Relaxed point defects in InAl4N5 (Cmc21)

Each is one defect in a periodic cell, named by the atoms that it adds and removes. Nearby atoms may have rearranged, and its site needn't be the most stable one. Unless it was free, the lattice is the bulk crystal's, which may come from another functional.

One N vacancy (Al32In8N39, charge +3), loosely relaxed in r2SCAN:
79
Lattice="-8.021 -2.7528 5.1072 8.021 2.7528 5.1072 -8.021 8.2585 0" pbc="T T T"
N -3.279 1.875 1.913
N -4.824 4.612 1.908
N -1.865 4.656 1.884
N -9.828 7.395 1.889
N -6.218 7.397 1.884
N -3.225 7.382 1.912
N -8.031 4.374 2.144
In -0.009 4.065 2.55
Al -11.304 6.374 2.548
Al -4.736 6.38 2.543
Al -4.847 0.913 2.551
Al -6.332 3.667 2.559
Al -3.306 3.672 2.566
Al -1.73 6.435 2.566
In -8.02 6.469 2.554
Al -2.107 0.727 2.67
Al 2.108 0.726 2.667
N 1.804 0.859 4.45
N -9.841 3.598 4.441
N -6.208 3.597 4.438
N -1.82 6.356 4.437
N 1.81 6.354 4.438
N -6.184 -1.91 4.464
N -4.807 0.881 4.468
N -1.8 0.859 4.452
N -12.834 3.64 4.471
N -3.222 3.637 4.471
N 3.207 3.636 4.476
N -11.217 6.398 4.465
N -4.816 6.398 4.458
N -3.209 9.147 4.471
N -8.026 1.141 4.749
N -0.009 3.878 4.664
N -8.014 6.632 4.705
N 0.001 9.393 4.7
In -8.017 -0.971 4.751
Al -4.724 -0.913 5.092
In 0.003 1.787 5.114
Al -9.764 1.857 5.107
Al -6.298 1.861 5.113
Al -3.289 1.863 5.122
Al 3.294 1.855 5.121
In -8.026 4.498 5.077
Al -14.34 4.584 5.104
Al -11.292 4.585 5.091
Al -4.763 4.594 5.097
Al -1.736 4.614 5.111
Al 1.711 4.616 5.109
Al 4.731 4.604 5.093
Al -9.701 7.327 5.129
Al -6.32 7.325 5.132
Al -3.271 7.335 5.099
In -0.005 7.265 5.085
Al 3.262 7.343 5.093
Al -1.692 10.096 5.111
N -4.742 -0.873 7.019
N -6.168 1.904 6.995
N -3.204 1.865 7.03
N 3.215 1.867 7.033
N -4.805 4.625 7.015
N -1.827 4.664 6.988
N 1.777 4.666 6.987
N -9.792 7.415 6.999
N -6.199 7.407 7
N -3.214 7.365 7.017
N -8.024 4.333 7.25
N 0.008 1.643 7.309
In -0.03 3.814 7.619
In -7.99 6.466 7.641
Al -4.731 0.921 7.676
Al -1.718 0.895 7.661
Al 1.732 0.88 7.661
Al -6.291 3.691 7.673
Al -3.273 3.676 7.651
Al -11.197 6.416 7.661
Al -4.744 6.414 7.656
Al -1.712 6.414 7.666
N -1.831 0.845 9.573
N -3.218 3.632 9.571

One N vacancy (Al32In8N39, charge -3), loosely relaxed in r2SCAN:
79
Lattice="-8.021 -2.7528 5.1072 8.021 2.7528 5.1072 -8.021 8.2585 0" pbc="T T T"
N -9.937 7.362 1.845
N -6.096 7.35 1.84
N -3.117 1.835 1.923
N -4.767 4.6 1.93
N -1.806 4.693 1.875
N -3.185 7.378 1.926
N -8.013 4.433 2.183
In -0.003 3.526 2.536
Al -3.197 3.645 2.54
In -8.02 6.668 2.54
Al -1.513 0.83 2.576
Al 1.529 0.812 2.588
Al -4.699 0.923 2.557
Al -6.3 3.674 2.581
Al -11.34 6.413 2.552
Al -4.704 6.394 2.551
Al -1.682 6.402 2.571
N -6.213 -1.91 4.372
N -1.897 0.799 4.464
N 1.902 0.791 4.475
N -4.829 0.886 4.475
N -12.82 3.629 4.463
N -9.848 3.618 4.453
N -6.194 3.615 4.456
N -3.197 3.638 4.477
N 3.211 3.65 4.478
N -11.262 6.376 4.478
N -4.799 6.371 4.478
N -1.827 6.384 4.454
N 1.835 6.387 4.452
N -3.207 9.144 4.454
N -8.023 1.186 4.557
N 0 9.387 4.684
N -8.032 6.617 4.762
In 0.001 1.798 4.852
N 0.009 4.037 4.927
Al -4.808 -0.924 5.098
Al -9.69 1.843 5.102
Al -6.356 1.842 5.102
Al -3.29 1.826 5.105
Al 3.282 1.84 5.102
In -8.021 4.505 5.081
Al -14.339 4.623 5.092
Al -11.299 4.588 5.115
Al -4.741 4.578 5.112
Al 4.796 4.573 5.098
Al -9.753 7.344 5.128
Al -6.317 7.339 5.135
In 0.004 7.274 5.113
Al 3.291 7.347 5.116
Al -3.279 7.361 5.104
Al -1.703 10.131 5.093
Al -1.713 4.641 5.153
Al 1.731 4.645 5.154
In -8.034 -1.002 5.312
N -4.899 -0.912 7.031
N -6.222 1.931 6.986
N -3.244 1.873 7.024
N 3.19 1.882 7.022
N -4.824 4.619 7.03
N -1.872 4.693 7.027
N 1.9 4.696 7.025
N -9.885 7.402 6.998
N -6.209 7.394 7.009
N -3.232 7.37 7.027
N -0.019 1.602 7.101
N -8.018 4.383 7.266
In 0.016 3.728 7.52
Al -4.806 0.908 7.65
Al -1.701 0.916 7.621
Al 1.656 0.918 7.625
In -8.05 6.506 7.619
Al -6.333 3.646 7.677
Al -3.283 3.669 7.668
Al -11.345 6.424 7.653
Al -4.759 6.413 7.66
Al -1.702 6.43 7.686
N -1.826 0.84 9.473
N -3.208 3.635 9.587

One N vacancy (Al32In8N39, charge +1), loosely relaxed in r2SCAN:
79
Lattice="-8.021 -2.7528 5.1072 8.021 2.7528 5.1072 -8.021 8.2585 0" pbc="T T T"
N -3.273 1.882 1.905
N -4.823 4.626 1.908
N -1.808 4.631 1.892
N -9.833 7.416 1.887
N -6.212 7.42 1.884
N -3.203 7.367 1.915
N -8.027 4.384 2.142
Al -4.815 0.921 2.546
In -0.003 3.618 2.476
Al -3.285 3.685 2.547
Al -11.304 6.406 2.544
Al -4.74 6.412 2.545
In -8.02 6.488 2.538
Al -1.914 0.849 2.587
Al 1.91 0.85 2.585
Al -6.329 3.654 2.553
Al -1.688 6.388 2.56
N -1.805 0.862 4.425
N 1.805 0.863 4.424
N -9.838 3.601 4.438
N -6.209 3.6 4.437
N -1.814 6.352 4.438
N 1.81 6.352 4.44
N -6.233 -1.878 4.482
N -4.81 0.892 4.469
N -12.837 3.649 4.467
N -3.219 3.641 4.464
N 3.213 3.638 4.465
N -11.227 6.399 4.465
N -4.814 6.4 4.465
N -3.206 9.151 4.473
N -0.005 3.86 4.643
N -8.025 1.131 4.705
N -8.018 6.647 4.7
N 0 9.395 4.702
Al -4.742 -0.908 5.087
In -0.001 1.772 5.115
Al 3.278 1.849 5.107
Al -9.732 1.854 5.115
Al -6.321 1.856 5.119
Al -3.279 1.854 5.108
In -8.023 4.511 5.079
Al -14.343 4.608 5.102
Al -11.288 4.588 5.094
Al -4.759 4.592 5.097
Al -1.705 4.599 5.095
Al 1.691 4.601 5.093
Al 4.739 4.605 5.085
Al -3.263 7.339 5.095
In -0.002 7.268 5.075
Al 3.261 7.346 5.089
Al -9.716 7.354 5.122
Al -6.317 7.354 5.122
Al -1.694 10.115 5.106
In -8.022 -0.967 5.252
N -4.75 -0.874 7.012
N -6.216 1.88 7.002
N -3.198 1.869 7.029
N 3.2 1.869 7.031
N -4.819 4.616 7.019
N -1.813 4.656 6.98
N 1.776 4.655 6.98
N -9.811 7.427 7.004
N -6.202 7.426 7.002
N -3.21 7.372 7.017
N 0.002 1.623 7.248
N -8.02 4.37 7.244
Al -3.269 3.68 7.646
Al -4.754 6.419 7.649
In -8.004 6.484 7.634
Al -4.741 0.929 7.655
Al -1.686 0.915 7.696
Al 1.687 0.909 7.695
Al -6.328 3.641 7.667
In -0.021 3.738 7.662
Al -11.232 6.415 7.656
Al -1.705 6.404 7.661
N -1.789 0.875 9.592
N -3.216 3.645 9.57

One N vacancy (Al32In8N39, charge +2, atomic moments summing to 0.5 μB), loosely relaxed in r2SCAN:
79
Lattice="-8.021 -2.7528 5.1072 8.021 2.7528 5.1072 -8.021 8.2585 0" pbc="T T T"
N -3.277 1.88 1.908
N -4.824 4.621 1.908
N -1.83 4.639 1.89
N -9.83 7.409 1.887
N -6.214 7.41 1.883
N -3.21 7.371 1.914
N -8.029 4.381 2.143
Al -4.829 0.917 2.549
In -0.004 3.786 2.5
Al -11.303 6.392 2.546
Al -4.737 6.399 2.546
In -8.018 6.483 2.546
Al -1.997 0.798 2.624
Al 1.996 0.796 2.623
Al -6.331 3.661 2.555
Al -3.296 3.68 2.556
Al -1.701 6.407 2.565
N -1.805 0.861 4.439
N 1.806 0.862 4.438
N -9.839 3.602 4.439
N -6.21 3.6 4.437
N -1.816 6.353 4.439
N 1.809 6.352 4.441
N -6.207 -1.892 4.473
N -4.809 0.888 4.469
N -12.835 3.646 4.468
N -3.222 3.64 4.468
N 3.21 3.638 4.47
N -11.221 6.399 4.465
N -4.815 6.399 4.464
N -3.207 9.15 4.472
N -8.026 1.146 4.725
N -0.008 3.865 4.654
N -8.016 6.64 4.703
N 0.001 9.396 4.701
In -8.019 -0.962 5.008
Al -4.729 -0.908 5.089
In 0.001 1.773 5.117
Al -9.752 1.86 5.112
Al -6.306 1.863 5.117
Al -3.283 1.859 5.116
Al 3.287 1.852 5.114
In -8.024 4.507 5.082
Al -14.34 4.596 5.103
Al -11.289 4.587 5.094
Al -4.763 4.593 5.099
Al -1.719 4.605 5.102
Al 1.698 4.606 5.099
Al 4.731 4.607 5.088
Al -9.709 7.342 5.125
Al -6.318 7.341 5.127
Al -3.266 7.337 5.097
In -0.004 7.266 5.078
Al 3.259 7.346 5.09
Al -1.693 10.104 5.108
N -4.746 -0.873 7.014
N -6.198 1.888 6.999
N -3.201 1.867 7.031
N 3.208 1.869 7.033
N -4.815 4.617 7.018
N -1.817 4.659 6.985
N 1.774 4.659 6.985
N -9.803 7.422 7.003
N -6.2 7.419 7.002
N -3.211 7.369 7.017
N -8.022 4.358 7.248
N 0.004 1.63 7.276
Al -3.272 3.678 7.648
In -0.025 3.766 7.641
In -7.997 6.477 7.635
Al -4.736 0.925 7.665
Al -1.7 0.907 7.679
Al 1.707 0.898 7.677
Al -6.317 3.661 7.672
Al -11.216 6.413 7.659
Al -4.75 6.417 7.651
Al -1.708 6.409 7.663
N -1.812 0.862 9.584
N -3.217 3.641 9.571

One N vacancy (Al32In8N39, charge -2, atomic moments summing to 0.5 μB), loosely relaxed in r2SCAN:
79
Lattice="-8.021 -2.7528 5.1072 8.021 2.7528 5.1072 -8.021 8.2585 0" pbc="T T T"
N -3.152 1.852 1.911
N -4.782 4.61 1.929
N -1.797 4.678 1.887
N -9.89 7.383 1.866
N -6.145 7.374 1.863
N -3.198 7.375 1.921
N -8.016 4.403 2.168
Al -3.215 3.66 2.543
Al -11.322 6.417 2.548
In -8.02 6.581 2.517
Al -4.718 0.921 2.555
Al -1.607 0.879 2.551
Al 1.623 0.864 2.56
In -0.004 3.553 2.59
Al -6.304 3.665 2.583
Al -4.723 6.405 2.552
Al -1.689 6.4 2.568
N -6.196 -1.911 4.374
N -1.861 0.817 4.437
N 1.867 0.811 4.445
N -4.817 0.886 4.474
N -12.824 3.636 4.467
N -9.837 3.605 4.457
N -6.205 3.602 4.46
N -3.201 3.642 4.477
N 3.201 3.651 4.474
N -11.243 6.38 4.47
N -4.807 6.377 4.476
N -1.834 6.381 4.451
N 1.833 6.384 4.452
N -3.211 9.147 4.457
N -8.022 1.121 4.62
N -8.026 6.625 4.712
N -0.001 9.386 4.698
In 0.001 1.825 4.91
N 0.002 4.045 4.91
Al -4.784 -0.923 5.083
Al -9.691 1.831 5.115
Al -6.353 1.83 5.116
Al -3.28 1.833 5.098
Al 3.273 1.846 5.092
In -8.021 4.511 5.087
Al -14.338 4.624 5.095
Al -11.292 4.586 5.107
Al -4.75 4.578 5.11
Al 4.779 4.578 5.085
Al -9.735 7.349 5.109
Al -6.322 7.346 5.117
In 0 7.258 5.095
Al 3.287 7.349 5.113
Al -3.28 7.358 5.102
Al -1.705 10.132 5.096
Al -1.719 4.643 5.159
Al 1.724 4.646 5.16
In -8.03 -1.056 5.317
N -4.861 -0.899 7.017
N -6.233 1.918 6.997
N -3.237 1.872 7.017
N 3.203 1.879 7.012
N -4.825 4.618 7.029
N -1.86 4.681 7.036
N 1.874 4.683 7.035
N -9.862 7.402 6.984
N -6.211 7.398 6.993
N -3.225 7.373 7.027
N -0.012 1.602 7.124
N -8.023 4.389 7.265
Al -4.796 0.917 7.649
Al -1.699 0.913 7.625
Al 1.67 0.915 7.627
In 0.008 3.718 7.567
Al -11.317 6.424 7.648
In -8.038 6.508 7.634
Al -6.334 3.645 7.677
Al -3.284 3.669 7.668
Al -4.76 6.416 7.656
Al -1.705 6.419 7.687
N -1.837 0.838 9.477
N -3.21 3.637 9.587

One Al vacancy (Al31In8N40, charge -3), loosely relaxed in r2SCAN:
79
Lattice="-8.021 -2.7528 5.1072 8.021 2.7528 5.1072 -8.021 8.2585 0" pbc="T T T"
N -3.195 1.881 1.897
N -4.813 4.61 1.923
N -1.814 4.647 1.901
N -9.837 7.432 1.859
N -6.219 7.388 1.902
N -3.21 7.363 1.914
N 0.002 1.608 2.162
N -8.038 4.375 2.161
In 0.019 3.724 2.509
Al -4.754 6.427 2.538
Al -4.759 0.919 2.573
Al -1.712 0.904 2.555
Al 1.736 0.904 2.572
Al -6.33 3.655 2.587
Al -3.27 3.656 2.564
Al -11.286 6.427 2.572
Al -1.71 6.408 2.56
In -8.055 6.514 2.551
N -10.945 6.215 4.344
N -6.317 -2.034 4.359
N -1.825 0.854 4.435
N -4.829 1.138 4.373
N -1.81 6.343 4.439
N 1.809 6.364 4.44
N 1.793 0.832 4.477
N -9.837 3.531 4.456
N -12.826 3.611 4.476
N -6.258 3.669 4.466
N -3.197 3.67 4.48
N 3.213 3.688 4.496
N -4.795 6.393 4.458
N -3.173 9.122 4.479
N -8.018 1.128 4.72
N 0.004 3.894 4.684
N -7.991 6.671 4.712
N -0.011 9.34 4.714
Al 3.277 1.843 5.027
In -7.913 -1.017 5.081
Al -9.719 1.817 5.128
Al -3.312 1.815 5.078
In -0.011 1.751 5.067
Al -6.295 1.871 5.105
Al -14.338 4.609 5.114
Al -11.28 4.605 5.079
In -8.084 4.56 5.077
Al -4.758 4.594 5.097
Al -1.697 4.603 5.117
Al 1.705 4.612 5.115
Al 4.765 4.583 5.1
Al -9.765 7.341 5.099
Al -3.258 7.342 5.096
In -0.01 7.257 5.099
Al 3.273 7.334 5.101
Al -6.301 7.356 5.119
Al -1.695 10.113 5.105
N -6.209 1.923 7.004
N -3.208 1.874 7.021
N 3.22 1.875 6.983
N -4.809 4.618 7.026
N -1.808 4.651 7
N 1.791 4.676 6.981
N -3.214 7.346 6.998
N -9.825 7.412 6.997
N -6.186 7.388 6.98
N -0.006 1.628 7.218
N -4.812 -0.877 7.324
N -8.032 4.384 7.256
Al -4.754 0.894 7.646
Al -3.266 3.66 7.646
Al -11.316 6.446 7.633
Al -1.704 0.904 7.665
Al 1.728 0.903 7.679
Al -6.326 3.663 7.663
In 0.012 3.729 7.656
Al -4.747 6.426 7.661
Al -1.72 6.406 7.69
In -8.007 6.529 7.651
N -1.802 0.859 9.545
N -3.211 3.631 9.573

One Al vacancy (Al31In8N40, charge -2, atomic moments summing to 0.7 μB), loosely relaxed in r2SCAN:
79
Lattice="-8.021 -2.7528 5.1072 8.021 2.7528 5.1072 -8.021 8.2585 0" pbc="T T T"
N -3.195 1.878 1.897
N -4.81 4.611 1.923
N -1.812 4.648 1.901
N -9.83 7.426 1.864
N -6.208 7.394 1.91
N -3.205 7.36 1.915
N 0.002 1.61 2.163
N -8.031 4.383 2.15
In 0.018 3.737 2.526
Al -4.742 6.421 2.547
Al -4.756 0.924 2.564
Al -1.716 0.901 2.559
Al 1.729 0.905 2.595
Al -6.325 3.656 2.582
Al -3.266 3.656 2.563
Al -11.28 6.421 2.562
Al -1.704 6.407 2.561
In -8.047 6.512 2.562
N -6.364 -2.048 4.334
N -1.833 0.851 4.436
N -4.838 1.109 4.375
N -11.01 6.23 4.356
N -1.804 6.35 4.442
N 1.814 6.367 4.441
N 1.788 0.832 4.495
N -9.829 3.54 4.45
N -12.815 3.612 4.477
N -6.25 3.66 4.462
N -3.197 3.663 4.479
N 3.215 3.684 4.49
N -4.798 6.394 4.465
N -3.168 9.128 4.477
N -8.017 1.13 4.711
N 0.004 3.89 4.695
N -8.009 6.668 4.724
N 0.015 9.386 4.697
Al 3.282 1.846 5.02
In -7.978 -0.977 5.108
Al -9.719 1.825 5.127
Al -3.317 1.811 5.082
In -0.026 1.753 5.071
Al -6.298 1.87 5.108
In -8.07 4.549 5.08
Al -14.307 4.558 5.148
Al -11.267 4.596 5.084
Al -4.754 4.591 5.097
Al -1.698 4.604 5.12
Al 1.708 4.614 5.114
Al 4.76 4.587 5.099
Al -9.786 7.342 5.102
Al -6.307 7.349 5.123
Al -3.257 7.345 5.096
In -0.002 7.271 5.089
Al 3.281 7.328 5.104
Al -1.692 10.116 5.107
N -6.208 1.921 7.003
N -3.206 1.871 7.021
N 3.23 1.878 6.982
N -4.806 4.618 7.025
N -1.807 4.653 7.001
N 1.798 4.675 6.98
N -3.212 7.349 6.998
N -9.835 7.415 6.997
N -6.188 7.391 6.995
N 0.003 1.623 7.235
N -4.824 -0.885 7.307
N -8.026 4.382 7.259
Al -4.754 0.89 7.642
Al 1.74 0.916 7.598
Al -3.264 3.659 7.646
In 0.013 3.738 7.646
Al -11.321 6.442 7.63
In -8.021 6.516 7.627
Al -1.706 0.904 7.663
Al -6.319 3.661 7.664
Al -4.739 6.419 7.658
Al -1.714 6.408 7.682
N -1.796 0.861 9.547
N -3.205 3.632 9.573

One In vacancy (Al32In7N40, charge -3), loosely relaxed in r2SCAN:
79
Lattice="-8.021 -2.7528 5.1072 8.021 2.7528 5.1072 -8.021 8.2585 0" pbc="T T T"
N -3.222 1.871 1.915
N -4.823 4.605 1.919
N -1.855 4.668 1.886
N -9.84 7.397 1.884
N -6.194 7.396 1.886
N -3.209 7.371 1.925
N -8.024 4.376 2.158
In 0.004 3.637 2.257
N 0.006 1.568 2.405
Al -4.761 0.914 2.533
Al -1.691 0.902 2.541
Al 1.703 0.905 2.539
Al -3.27 3.659 2.549
Al -4.754 6.414 2.543
In -8.02 6.52 2.521
Al -6.329 3.626 2.562
Al -11.294 6.425 2.554
Al -1.701 6.39 2.572
N -6.132 -1.929 4.402
N -1.859 0.82 4.445
N 1.887 0.814 4.443
N -9.878 3.629 4.437
N -6.17 3.633 4.438
N -4.812 0.902 4.456
N -12.843 3.627 4.484
N -3.199 3.637 4.477
N 3.189 3.643 4.478
N -11.214 6.394 4.472
N -4.791 6.384 4.469
N -1.815 6.351 4.457
N 1.81 6.354 4.456
N -3.184 9.133 4.473
N 0 3.922 4.579
N -8.01 6.629 4.697
N 0.005 9.372 4.698
N -8.026 1.325 4.785
In 0.013 1.79 4.921
Al -4.802 -0.919 5.077
Al -3.267 1.821 5.104
Al 3.293 1.836 5.099
Al -9.741 1.864 5.11
Al -6.309 1.865 5.109
In -8.026 4.478 5.062
Al -11.318 4.609 5.1
Al -4.728 4.595 5.105
Al -1.658 4.58 5.107
Al 1.666 4.581 5.106
Al 4.799 4.574 5.08
Al -14.366 4.682 5.099
In -0.001 7.273 5.089
Al 3.264 7.338 5.101
Al -9.724 7.36 5.12
Al -6.303 7.356 5.117
Al -3.261 7.351 5.102
Al -1.672 10.185 5.097
N -4.791 -0.881 7.024
N -6.166 1.917 6.991
N -3.203 1.867 7.018
N 3.222 1.867 7.015
N -4.805 4.62 7.031
N -1.778 4.625 7.004
N 1.769 4.624 7.006
N -9.822 7.395 6.994
N -6.198 7.391 6.991
N -3.21 7.36 7.027
N 0.009 1.588 7.135
N -8.02 4.36 7.246
Al -3.253 3.659 7.649
In -8.014 6.498 7.637
Al -4.736 0.917 7.666
Al -1.666 0.904 7.711
Al 1.684 0.905 7.706
Al -6.317 3.636 7.679
Al -11.279 6.433 7.662
Al -4.756 6.424 7.674
Al -1.699 6.381 7.669
In 0.002 3.596 7.833
N -1.881 0.827 9.513
N -3.226 3.649 9.569

One interstitial N atom (Al32In8N41, charge +1, atomic moments summing to 1.4 μB), loosely relaxed in r2SCAN:
81
Lattice="-8.021 -2.7528 5.1072 8.021 2.7528 5.1072 -8.021 8.2585 0" pbc="T T T"
N -3.329 1.854 1.916
N -0.517 1.976 1.859
N -4.814 4.581 1.917
N -1.882 4.7 1.88
N -6.132 7.328 1.907
N -9.842 7.405 1.899
N -3.207 7.377 1.929
N -8.022 4.382 2.158
N 0.28 1.234 2.513
In -8.003 6.515 2.54
Al -1.938 0.85 2.594
Al -4.826 0.9 2.569
Al -6.326 3.646 2.57
Al -3.292 3.65 2.551
In -0.037 4 2.555
Al -4.703 6.346 2.563
Al -11.283 6.394 2.566
Al -1.718 6.436 2.57
Al 2.039 0.717 2.698
N -9.837 3.605 4.444
N -1.8 6.342 4.449
N 1.816 6.335 4.446
N -6.197 -1.918 4.473
N -1.829 0.844 4.454
N 1.92 0.79 4.55
N -4.823 0.869 4.491
N -12.816 3.621 4.483
N -6.2 3.595 4.451
N -3.208 3.62 4.472
N 3.205 3.615 4.481
N -11.22 6.381 4.484
N -4.783 6.36 4.484
N -3.173 9.13 4.484
N -8.03 1.169 4.67
N -0.003 3.844 4.692
N -7.997 6.638 4.709
N 0.019 9.389 4.73
In -8.038 -0.955 4.802
Al -4.736 -0.929 5.116
In 0.042 1.709 5.066
Al -6.32 1.848 5.11
Al -3.283 1.833 5.115
Al -9.744 1.859 5.107
In -8.018 4.509 5.077
Al -14.313 4.581 5.139
Al -11.284 4.58 5.111
Al -4.744 4.569 5.11
Al -1.716 4.59 5.117
Al 1.706 4.587 5.117
Al 4.733 4.582 5.096
Al -9.706 7.34 5.117
Al -3.253 7.325 5.113
In 0.007 7.258 5.097
Al 3.268 7.324 5.106
Al -1.684 10.102 5.124
Al 3.326 1.831 5.155
Al -6.282 7.3 5.169
N -4.737 -0.909 7.047
N -6.187 1.889 6.998
N -3.217 1.855 7.027
N -4.799 4.605 7.031
N 1.78 4.648 6.994
N -1.834 4.66 6.992
N -9.788 7.391 6.992
N -6.188 7.375 7.038
N -3.207 7.364 7.031
N 3.222 1.854 7.063
N 0.008 1.606 7.275
N -8.012 4.345 7.255
Al -1.721 0.877 7.646
In -0.027 3.764 7.594
Al -4.743 0.894 7.674
Al 1.73 0.87 7.672
Al -6.293 3.66 7.673
Al -3.268 3.656 7.661
Al -11.203 6.411 7.671
Al -4.729 6.398 7.675
Al -1.702 6.412 7.674
In -7.997 6.468 7.663
N -1.845 0.825 9.53
N -3.211 3.625 9.58

One interstitial N atom (Al32In8N41, charge +3), loosely relaxed in r2SCAN:
81
Lattice="-8.021 -2.7528 5.1072 8.021 2.7528 5.1072 -8.021 8.2585 0" pbc="T T T"
N -3.364 1.864 1.917
N -4.83 4.604 1.908
N -1.883 4.667 1.888
N -9.848 7.39 1.891
N -6.183 7.388 1.895
N -3.229 7.388 1.915
N -0.544 1.554 2.056
N -8.037 4.385 2.144
N 0.581 1.556 2.185
In -8.015 6.482 2.541
Al -4.888 0.921 2.557
Al -6.343 3.672 2.567
Al -3.323 3.655 2.565
In -0.011 4.189 2.601
Al -11.307 6.359 2.556
Al -4.723 6.357 2.551
Al -1.746 6.453 2.564
Al -2.188 0.725 2.679
Al -5.797 8.966 2.694
N -9.846 3.601 4.447
N -6.209 3.598 4.444
N 1.803 6.349 4.434
N -1.816 6.353 4.434
N -6.179 -1.908 4.454
N 1.834 0.845 4.479
N -4.814 0.88 4.474
N -1.814 0.853 4.463
N -12.831 3.637 4.472
N -3.223 3.636 4.473
N 3.201 3.633 4.473
N -11.209 6.395 4.464
N -4.807 6.393 4.461
N -3.199 9.145 4.469
In -8.02 -0.943 4.616
N -8.034 1.149 4.714
N -0.017 3.865 4.694
N -8.003 6.631 4.693
N 0.009 9.398 4.724
Al -4.714 -0.914 5.099
In 0.005 1.766 5.136
Al -9.756 1.855 5.105
Al -6.314 1.854 5.104
Al -3.296 1.864 5.128
Al 3.31 1.864 5.134
In -8.028 4.497 5.071
Al -14.326 4.593 5.11
Al -11.293 4.587 5.091
Al -4.763 4.59 5.098
Al -1.745 4.615 5.122
Al 1.707 4.612 5.114
Al 4.718 4.603 5.098
Al -9.688 7.321 5.124
Al -6.314 7.311 5.14
Al -3.266 7.335 5.1
In -0.004 7.266 5.09
Al 3.253 7.341 5.095
Al -1.691 10.1 5.11
N -4.649 -0.883 7.025
N -6.161 1.904 6.989
N -3.207 1.873 7.027
N 3.223 1.869 7.038
N -4.797 4.625 7.015
N -1.849 4.678 6.991
N 1.751 4.676 6.985
N -9.741 7.402 6.992
N -6.19 7.391 7.003
N -3.216 7.363 7.014
N 0.01 1.636 7.312
N -8.021 4.319 7.253
Al -1.731 0.883 7.638
Al 1.75 0.869 7.648
In -0.048 3.836 7.599
Al -4.72 0.911 7.673
Al -6.272 3.696 7.667
Al -3.274 3.674 7.665
Al -11.144 6.425 7.655
Al -4.734 6.407 7.659
Al -1.715 6.424 7.675
In -7.97 6.452 7.663
N -1.842 0.842 9.554
N -3.222 3.636 9.583

One interstitial N atom (Al32In8N41, charge -1), loosely relaxed in r2SCAN:
81
Lattice="-8.021 -2.7528 5.1072 8.021 2.7528 5.1072 -8.021 8.2585 0" pbc="T T T"
N -3.243 1.875 1.896
N -4.85 4.625 1.91
N -1.877 4.676 1.872
N -9.832 7.403 1.888
N -6.222 7.407 1.908
N -3.236 7.389 1.931
N -0.031 1.605 2.134
N -8.027 4.417 2.165
Al -4.789 0.924 2.546
Al -1.738 0.897 2.542
Al -3.314 3.679 2.536
Al 1.666 0.89 2.582
Al -6.345 3.653 2.576
In -0.127 3.716 2.573
Al -11.28 6.446 2.564
Al -4.771 6.42 2.558
Al -1.732 6.415 2.565
In -8.026 6.517 2.561
N -1.858 0.818 4.399
N -4.848 0.875 4.445
N -3.244 3.675 4.436
N 1.79 6.341 4.448
N -1.835 6.37 4.441
N -6.186 -1.918 4.482
N 1.777 0.858 4.461
N -12.842 3.639 4.487
N -9.854 3.631 4.464
N -6.226 3.597 4.461
N 3.155 3.621 4.505
N -11.24 6.395 4.491
N -4.829 6.402 4.478
N -3.231 9.15 4.478
N -8.065 1.143 4.673
N -0.054 3.872 4.741
N -8.031 6.645 4.733
N -0.007 9.394 4.7
In -8.008 -0.967 5.075
Al -4.757 -0.897 5.117
Al -6.346 1.835 5.126
Al 3.241 1.827 5.122
Al -9.76 1.858 5.097
Al -3.277 1.876 5.121
In -8.031 4.513 5.101
Al -14.347 4.6 5.137
Al -11.31 4.599 5.121
Al -4.775 4.59 5.118
Al -1.755 4.614 5.149
Al 1.654 4.598 5.143
Al 4.724 4.589 5.072
Al -3.285 7.349 5.112
In -0.02 7.264 5.095
Al 3.248 7.332 5.09
Al -9.742 7.365 5.128
Al -6.326 7.37 5.138
Al -1.715 10.098 5.125
In -0.082 1.741 5.152
N -2.318 2.177 6.847
N -3.863 2.04 6.905
N -4.85 -0.907 7.046
N -6.386 1.863 7.018
N 3.247 1.874 7.033
N -4.859 4.676 7.03
N 1.765 4.66 7.014
N -1.849 4.814 7.004
N -9.835 7.412 7.019
N -6.195 7.414 7.015
N -3.232 7.416 7.039
N 0.171 1.601 7.307
N -8.043 4.371 7.265
Al -3.263 3.692 7.607
In -0.103 3.731 7.607
In -8 6.478 7.635
Al -4.959 0.861 7.71
Al -1.497 0.858 7.731
Al 1.795 0.891 7.707
Al -6.326 3.631 7.666
Al -11.308 6.44 7.67
Al -4.755 6.431 7.667
Al -1.716 6.487 7.694
N -1.82 0.837 9.571
N -3.234 3.638 9.554
